Relaxed structures from a DFT study of AlH2(Me-amd) adsorbed on Al/Sc-terminated Al3Sc(111)

They can include metastable forms and reference structures, such as a clean host or a free molecule. Learned potentials proposed many of the starting structures, and made any amorphous part.

A slab (Al49C4H11N2Sc16), relaxed in rev-vdW-DF2 with the first 32 atoms held:
82
Lattice="11.5808 0 0 -5.7904 10.0292 0 0 0 27.5" pbc="T T F"
Sc 0 0 6
Al 2.895 0 6
Sc 5.79 0 6
Al 8.686 0 6
Al -1.448 2.507 6
Al 1.448 2.507 6
Al 4.343 2.507 6
Al 7.238 2.507 6
Sc -2.895 5.015 6
Al 0 5.015 6
Sc 2.895 5.015 6
Al 5.79 5.015 6
Al -4.343 7.522 6
Al -1.448 7.522 6
Al 1.448 7.522 6
Al 4.343 7.522 6
Al 1.448 0.836 8.364
Al 4.343 0.836 8.364
Al 7.238 0.836 8.364
Al 10.133 0.836 8.364
Sc 0 3.343 8.364
Al 2.895 3.343 8.364
Sc 5.79 3.343 8.364
Al 8.686 3.343 8.364
Al -1.448 5.85 8.364
Al 1.448 5.85 8.364
Al 4.343 5.85 8.364
Al 7.238 5.85 8.364
Sc -2.895 8.358 8.364
Al 0 8.358 8.364
Sc 2.895 8.358 8.364
Al 5.79 8.358 8.364
Sc 2.899 1.678 10.716
Sc 8.678 1.68 10.708
Al -1.429 4.178 10.737
Al -2.886 6.711 10.744
Sc -0.003 6.686 10.72
Sc 5.791 6.687 10.71
Al 1.451 9.181 10.738
Al -0.006 1.692 10.801
Al 5.789 1.706 10.77
Al 1.416 4.158 10.78
Al 4.371 4.167 10.762
Al 7.211 4.167 10.765
Al 2.89 6.718 10.764
Al -4.337 9.197 10.791
Al -1.49 9.178 10.779
Al 4.309 9.186 10.809
Sc -2.878 5.007 13.044
Sc 2.908 5.014 13.048
Al -4.28 7.495 13.141
Sc 0.01 10.027 13.051
Sc 11.559 0.011 13.193
Al 7.248 2.507 13.237
Al -1.407 2.591 13.197
Al 5.802 5.005 13.242
Al -1.449 7.532 13.238
Al 4.327 7.495 13.217
Al 2.838 9.973 13.195
Al 2.921 0.001 13.261
Al 1.468 2.534 13.258
Al 4.379 2.525 13.27
Al 0.016 5.007 13.274
Al 1.466 7.522 13.259
H 9.975 0.932 14.05
H -5.701 10.016 15.254
Al 6.186 8.384 15.384
H 3.348 6.851 16.391
H -2.21 8.665 16.49
N 5.349 7.29 16.731
H 4.317 5.431 16.84
H -2.235 6.928 16.85
N -4.124 7.907 16.76
C 4.17 6.509 17.035
C -2.716 7.894 17.087
C 6.542 7.108 17.318
H 6.983 5.111 17.898
H 3.852 6.634 18.084
H -2.538 8.121 18.152
C 6.816 6.091 18.376
H 7.713 6.343 18.954
H 5.96 5.985 19.055

A slab (Al49C4H11N2Sc16), relaxed in rev-vdW-DF2 with the first 32 atoms held:
82
Lattice="11.5808 0 0 -5.7904 10.0292 0 0 0 27.5" pbc="T T F"
Sc 0 0 6
Al 2.895 0 6
Sc 5.79 0 6
Al 8.686 0 6
Al -1.448 2.507 6
Al 1.448 2.507 6
Al 4.343 2.507 6
Al 7.238 2.507 6
Sc -2.895 5.015 6
Al 0 5.015 6
Sc 2.895 5.015 6
Al 5.79 5.015 6
Al -4.343 7.522 6
Al -1.448 7.522 6
Al 1.448 7.522 6
Al 4.343 7.522 6
Al 1.448 0.836 8.364
Al 4.343 0.836 8.364
Al 7.238 0.836 8.364
Al 10.133 0.836 8.364
Sc 0 3.343 8.364
Al 2.895 3.343 8.364
Sc 5.79 3.343 8.364
Al 8.686 3.343 8.364
Al -1.448 5.85 8.364
Al 1.448 5.85 8.364
Al 4.343 5.85 8.364
Al 7.238 5.85 8.364
Sc -2.895 8.358 8.364
Al 0 8.358 8.364
Sc 2.895 8.358 8.364
Al 5.79 8.358 8.364
Al -0.021 1.694 10.747
Sc 2.893 1.674 10.716
Sc 8.672 1.673 10.726
Al -1.455 4.165 10.73
Sc -0.007 6.695 10.704
Sc 5.793 6.692 10.72
Al 1.459 9.197 10.74
Al 5.784 1.712 10.773
Al 1.412 4.171 10.804
Al 4.344 4.184 10.78
Al 7.191 4.164 10.779
Al -2.896 6.723 10.771
Al 2.887 6.71 10.792
Al -4.319 9.182 10.758
Al -1.477 9.181 10.768
Al 4.303 9.17 10.777
Sc -2.89 5.009 13.049
Sc -5.786 10.022 13.041
Sc 0.009 10.024 13.053
Al -1.432 2.505 13.246
Al 1.424 2.453 13.154
Al 4.39 2.501 13.217
Al -0.065 4.977 13.152
Sc 2.874 5.024 13.175
Al -1.442 7.521 13.237
Al 1.482 7.596 13.181
Al -2.893 10.003 13.231
Al 7.226 2.517 13.274
Al 5.808 4.994 13.251
Al -4.314 7.535 13.274
Al 4.36 7.552 13.258
Al 2.906 10.016 13.271
H 1.3 5.933 14.068
H 3.086 4.956 15.244
Al 2.114 3.609 15.424
H -0.699 5.243 16.428
H 4 1.043 16.546
H -1.425 3.649 16.724
N 0.702 3.736 16.727
N 2.363 2.295 16.809
H 2.489 0.168 16.86
C -0.591 4.318 17.01
C 3.068 1.071 17.126
C 1.165 2.627 17.317
H -0.435 1.322 17.82
H -0.699 4.575 18.078
H 3.335 1.016 18.196
C 0.397 1.839 18.326
H 1.021 1.088 18.823
H -0.045 2.503 19.081

A slab (Al49C4H11N2Sc16), relaxed in rev-vdW-DF2 with the first 32 atoms held:
82
Lattice="11.5808 0 0 -5.7904 10.0292 0 0 0 27.5" pbc="T T F"
Sc 0 0 6
Al 2.895 0 6
Sc 5.79 0 6
Al 8.686 0 6
Al -1.448 2.507 6
Al 1.448 2.507 6
Al 4.343 2.507 6
Al 7.238 2.507 6
Sc -2.895 5.015 6
Al 0 5.015 6
Sc 2.895 5.015 6
Al 5.79 5.015 6
Al -4.343 7.522 6
Al -1.448 7.522 6
Al 1.448 7.522 6
Al 4.343 7.522 6
Al 1.448 0.836 8.364
Al 4.343 0.836 8.364
Al 7.238 0.836 8.364
Al 10.133 0.836 8.364
Sc 0 3.343 8.364
Al 2.895 3.343 8.364
Sc 5.79 3.343 8.364
Al 8.686 3.343 8.364
Al -1.448 5.85 8.364
Al 1.448 5.85 8.364
Al 4.343 5.85 8.364
Al 7.238 5.85 8.364
Sc -2.895 8.358 8.364
Al 0 8.358 8.364
Sc 2.895 8.358 8.364
Al 5.79 8.358 8.364
Sc 2.888 1.674 10.73
Sc 8.68 1.679 10.719
Al -2.885 6.706 10.75
Sc -0.009 6.689 10.729
Al 2.882 6.703 10.739
Al -4.328 9.197 10.743
Al -0.011 1.708 10.755
Al 5.787 1.713 10.777
Al -1.426 4.164 10.756
Al 1.413 4.166 10.771
Al 4.363 4.175 10.758
Al 7.21 4.17 10.759
Sc 5.81 6.704 10.778
Al -1.484 9.178 10.771
Al 1.462 9.18 10.769
Al 4.308 9.18 10.764
Sc 8.685 4.999 13.041
Sc 11.561 0.009 13.057
Sc 2.892 5.02 13.059
Al 4.259 7.57 13.122
Sc -0.019 10.025 13.057
Al 8.64 0.006 13.245
Al -1.432 2.532 13.227
Al 1.426 2.545 13.237
Al 5.798 4.951 13.17
Al 1.447 7.539 13.248
Al -2.912 9.979 13.176
Al 4.346 2.52 13.261
Al 7.209 2.508 13.269
Al -0.003 4.992 13.262
Al -1.482 7.514 13.251
Al -4.318 7.492 13.493
H -5.444 9.957 14.996
H 6.846 7.541 15.264
Al 5.364 8.495 15.427
H 2.888 5.638 15.822
H 4.599 5.123 15.954
C 3.831 5.766 16.404
N 4.292 7.131 16.407
H 10.21 1.316 16.77
N 4.276 9.28 16.821
H 8.536 0.731 16.875
C 3.653 8.118 17.046
H 1.541 7.881 17.097
C 9.569 0.547 17.223
H 3.633 5.388 17.422
C 2.38 7.954 17.81
H 9.599 0.682 18.318
H 2.388 7.027 18.399
H 2.195 8.806 18.474

A slab (Al49C4H11N2Sc16), relaxed in rev-vdW-DF2 with the first 32 atoms held:
82
Lattice="11.5808 0 0 -5.7904 10.0292 0 0 0 27.5" pbc="T T F"
Sc 0 0 6
Al 2.895 0 6
Sc 5.79 0 6
Al 8.686 0 6
Al -1.448 2.507 6
Al 1.448 2.507 6
Al 4.343 2.507 6
Al 7.238 2.507 6
Sc -2.895 5.015 6
Al 0 5.015 6
Sc 2.895 5.015 6
Al 5.79 5.015 6
Al -4.343 7.522 6
Al -1.448 7.522 6
Al 1.448 7.522 6
Al 4.343 7.522 6
Al 1.448 0.836 8.364
Al 4.343 0.836 8.364
Al 7.238 0.836 8.364
Al 10.133 0.836 8.364
Sc 0 3.343 8.364
Al 2.895 3.343 8.364
Sc 5.79 3.343 8.364
Al 8.686 3.343 8.364
Al -1.448 5.85 8.364
Al 1.448 5.85 8.364
Al 4.343 5.85 8.364
Al 7.238 5.85 8.364
Sc -2.895 8.358 8.364
Al 0 8.358 8.364
Sc 2.895 8.358 8.364
Al 5.79 8.358 8.364
Sc 2.898 1.679 10.71
Sc 8.68 1.674 10.717
Al 1.42 4.176 10.745
Sc -0.001 6.687 10.722
Sc 5.787 6.684 10.708
Al -1.455 9.179 10.74
Al 0.001 1.69 10.799
Al 5.789 1.704 10.768
Al -1.421 4.157 10.773
Al 4.362 4.168 10.766
Al 7.203 4.161 10.767
Al -2.889 6.707 10.752
Al 2.887 6.717 10.753
Al -4.317 9.187 10.808
Al 1.48 9.179 10.77
Al 4.332 9.194 10.789
Sc 2.879 5.012 13.047
Sc 8.677 5.013 13.045
Sc -0.009 10.026 13.051
Sc 0.018 0.011 13.189
Al -1.46 2.542 13.241
Al 4.337 2.517 13.237
Al 1.409 2.587 13.205
Al 5.773 5.008 13.247
Al -4.31 7.493 13.181
Al -1.456 7.513 13.249
Al 1.458 7.543 13.24
Al 4.292 7.502 13.165
Al -2.84 9.977 13.193
Al 2.86 10.017 13.248
Al 7.208 2.515 13.268
Al -0.024 5.006 13.271
H 1.608 0.912 14.061
H 5.607 9.985 15.254
Al 5.884 8.344 15.38
H 2.926 6.962 16.267
H -2.527 8.361 16.544
H 3.812 5.467 16.646
N 4.94 7.273 16.674
H -2.69 6.619 16.834
N 7.084 7.746 16.772
C 3.715 6.539 16.903
C -3.097 7.609 17.107
C 6.107 6.977 17.267
H 6.397 4.922 17.721
H 3.381 6.614 17.952
H -2.912 7.779 18.181
C 6.294 5.879 18.261
H 5.424 5.793 18.924
H 7.199 6.029 18.861

A slab (Al49C4H11N2Sc16), relaxed in rev-vdW-DF2 with the first 32 atoms held:
82
Lattice="11.5808 0 0 -5.7904 10.0292 0 0 0 27.5" pbc="T T F"
Sc 0 0 6
Al 2.895 0 6
Sc 5.79 0 6
Al 8.686 0 6
Al -1.448 2.507 6
Al 1.448 2.507 6
Al 4.343 2.507 6
Al 7.238 2.507 6
Sc -2.895 5.015 6
Al 0 5.015 6
Sc 2.895 5.015 6
Al 5.79 5.015 6
Al -4.343 7.522 6
Al -1.448 7.522 6
Al 1.448 7.522 6
Al 4.343 7.522 6
Al 1.448 0.836 8.364
Al 4.343 0.836 8.364
Al 7.238 0.836 8.364
Al 10.133 0.836 8.364
Sc 0 3.343 8.364
Al 2.895 3.343 8.364
Sc 5.79 3.343 8.364
Al 8.686 3.343 8.364
Al -1.448 5.85 8.364
Al 1.448 5.85 8.364
Al 4.343 5.85 8.364
Al 7.238 5.85 8.364
Sc -2.895 8.358 8.364
Al 0 8.358 8.364
Sc 2.895 8.358 8.364
Al 5.79 8.358 8.364
Al -0.002 1.684 10.737
Sc 2.865 1.671 10.686
Al 4.343 4.172 10.749
Al 7.217 4.182 10.719
Sc -0.008 6.673 10.715
Sc 5.801 6.677 10.735
Al -4.294 9.165 10.738
Al 4.35 9.169 10.727
Al 5.77 1.684 10.773
Sc 8.689 1.669 10.827
Al -1.447 4.174 10.751
Al 1.392 4.16 10.762
Al -2.887 6.733 10.765
Al 2.893 6.722 10.774
Al -1.444 9.199 10.806
Al 1.457 9.18 10.809
Sc 2.849 5.029 13.043
Sc -5.736 9.993 12.996
Al 4.234 2.589 13.092
Al 7.081 2.606 13.085
Sc 8.647 5.019 13.065
Sc 5.832 0.094 13.221
Al 1.393 2.503 13.222
Al -0.049 4.959 13.2
Al -4.298 7.548 13.237
Al 1.411 7.528 13.207
Al 4.369 7.495 13.233
Al 2.988 9.849 13.207
Al -2.894 10.02 13.215
Al 5.731 5 13.282
Al -1.46 7.553 13.266
Al 10.088 2.464 13.351
N 7.087 1.467 14.772
C 8.421 0.791 15.031
H -2.605 4.778 15.039
N 9.371 1.965 15.225
H 5.374 0.278 15.439
Al 8.075 3.403 15.435
C 5.983 1.196 15.7
H 5.282 2.043 15.707
H -0.459 0.916 15.896
H 1.858 9.092 16.075
C 10.475 1.772 16.178
H -0.47 2.67 16.166
C 2.626 9.867 16.215
H 3.589 9.34 16.276
H 6.327 1.025 16.728
H 7.346 3.551 16.848
H 8.241 0.335 17.186
H 10.12 1.61 17.208
